Relaxed surfaces of CaRhO3 (Cmcm)

Miller indices refer to the conventional cell with roughly a = 3.1 Å, b = 9.8 Å, c = 7.3 Å. A slab's termination, or an adsorbate's site, needn't be the most stable one. Unless it was free, the lattice is the bulk crystal's, which may come from another functional.

A (001) slab (2 Ca, 6 O and 2 Rh atoms, net moment 2 μB), relaxed in r2SCAN with the first 5 atoms held:
10
Lattice="3.1074 0 0 1.5537 4.894 0 0 0 20.8665" pbc="T T F"
O 1.554 1.01 6.203
Rh 1.554 4.841 6.724
O 3.107 3.61 7.064
O 3.107 0.74 8.462
Ca 1.554 2.443 8.462
O 3.107 3.612 9.865
Rh 1.554 4.837 10.304
O 1.554 1.214 10.728
Ca 3.107 2.552 11.84
O 1.554 4.153 12.123

A (001) slab (2 Ca, 6 O and 2 Rh atoms, net moment 2 μB), relaxed in r2SCAN with the first 5 atoms held:
10
Lattice="3.1074 0 0 1.5537 4.894 0 0 0 20.8665" pbc="T T F"
O 1.554 4.215 6.25
Ca 3.107 2.604 6.522
O 1.554 1.241 7.702
Rh 0 0 8.082
O 3.107 3.653 8.462
O 3.107 0.831 9.872
Ca 1.554 2.516 10.018
O 3.107 3.745 11.333
Rh 3.107 0.084 11.637
O 1.554 1.175 12.119

A (001) slab with H added as an adsorbate (4 Ca, 1 H, 12 O and 4 Rh atoms, net moment 3 μB), relaxed in r2SCAN with the first 10 atoms held:
21
Lattice="1.5537 4.894 0 -6.2147 0 0 0 0 20.8665" pbc="T T F"
O -4.661 4.215 6.25
O -1.554 4.215 6.25
Ca -3.107 2.604 6.522
Ca 0 2.604 6.522
O -4.661 1.241 7.702
O -1.554 1.241 7.702
Rh -3.107 0 8.082
Rh 0 0 8.082
O -3.107 3.653 8.462
O 0 3.653 8.462
O -3.124 0.803 9.885
O 0.016 0.805 9.88
Ca -4.66 2.518 9.925
Ca -1.556 2.472 10.005
O 0.001 3.633 11.365
O -3.108 3.691 11.362
Rh -1.517 4.885 11.63
Rh 1.516 4.89 11.626
O -4.661 1.284 12.013
O -1.555 1.086 12.135
H -4.667 1.741 12.859

A (001) slab with H added as an adsorbate (4 Ca, 1 H, 12 O and 4 Rh atoms, net moment 3 μB), relaxed in r2SCAN with the first 10 atoms held:
21
Lattice="1.5537 4.894 0 -6.2147 0 0 0 0 20.8665" pbc="T T F"
O -4.661 1.01 6.203
O -1.554 1.01 6.203
Rh -4.661 4.841 6.724
Rh -1.554 4.841 6.724
O -3.107 3.61 7.064
O 0 3.61 7.064
O -3.107 0.74 8.462
O 0 0.74 8.462
Ca -4.661 2.443 8.462
Ca -1.554 2.443 8.462
O -3.092 3.588 9.873
O -0.002 3.593 9.861
Rh -4.645 4.84 10.281
Rh -1.556 4.824 10.3
O -4.672 1.213 10.767
O -1.521 1.192 10.757
Ca -3.058 2.388 11.79
Ca 0.005 2.644 11.819
O -1.641 4.118 12.182
O -4.537 4.181 12.296
H -3.66 4.551 12.519

A (001) slab with CH3 added as an adsorbate (1 C, 4 Ca, 3 H, 12 O and 4 Rh atoms, net moment 3 μB), relaxed in r2SCAN with the first 10 atoms held:
24
Lattice="1.5537 4.894 0 -6.2147 0 0 0 0 20.8665" pbc="T T F"
O -4.661 4.215 6.25
O -1.554 4.215 6.25
Ca -3.107 2.604 6.522
Ca 0 2.604 6.522
O -4.661 1.241 7.702
O -1.554 1.241 7.702
Rh -3.107 0 8.082
Rh 0 0 8.082
O -3.107 3.653 8.462
O 0 3.653 8.462
O -3.136 0.807 9.884
O 0.028 0.803 9.885
Ca -4.662 2.52 9.934
Ca -1.552 2.464 10
O -0.001 3.63 11.348
O -3.103 3.685 11.355
Rh -1.522 4.881 11.623
Rh 1.523 4.882 11.629
O -1.555 1.077 12.139
O -4.66 1.267 12.07
C -4.657 1.74 13.403
H -3.757 2.338 13.564
H 0.666 2.353 13.563
H -4.663 0.905 14.117
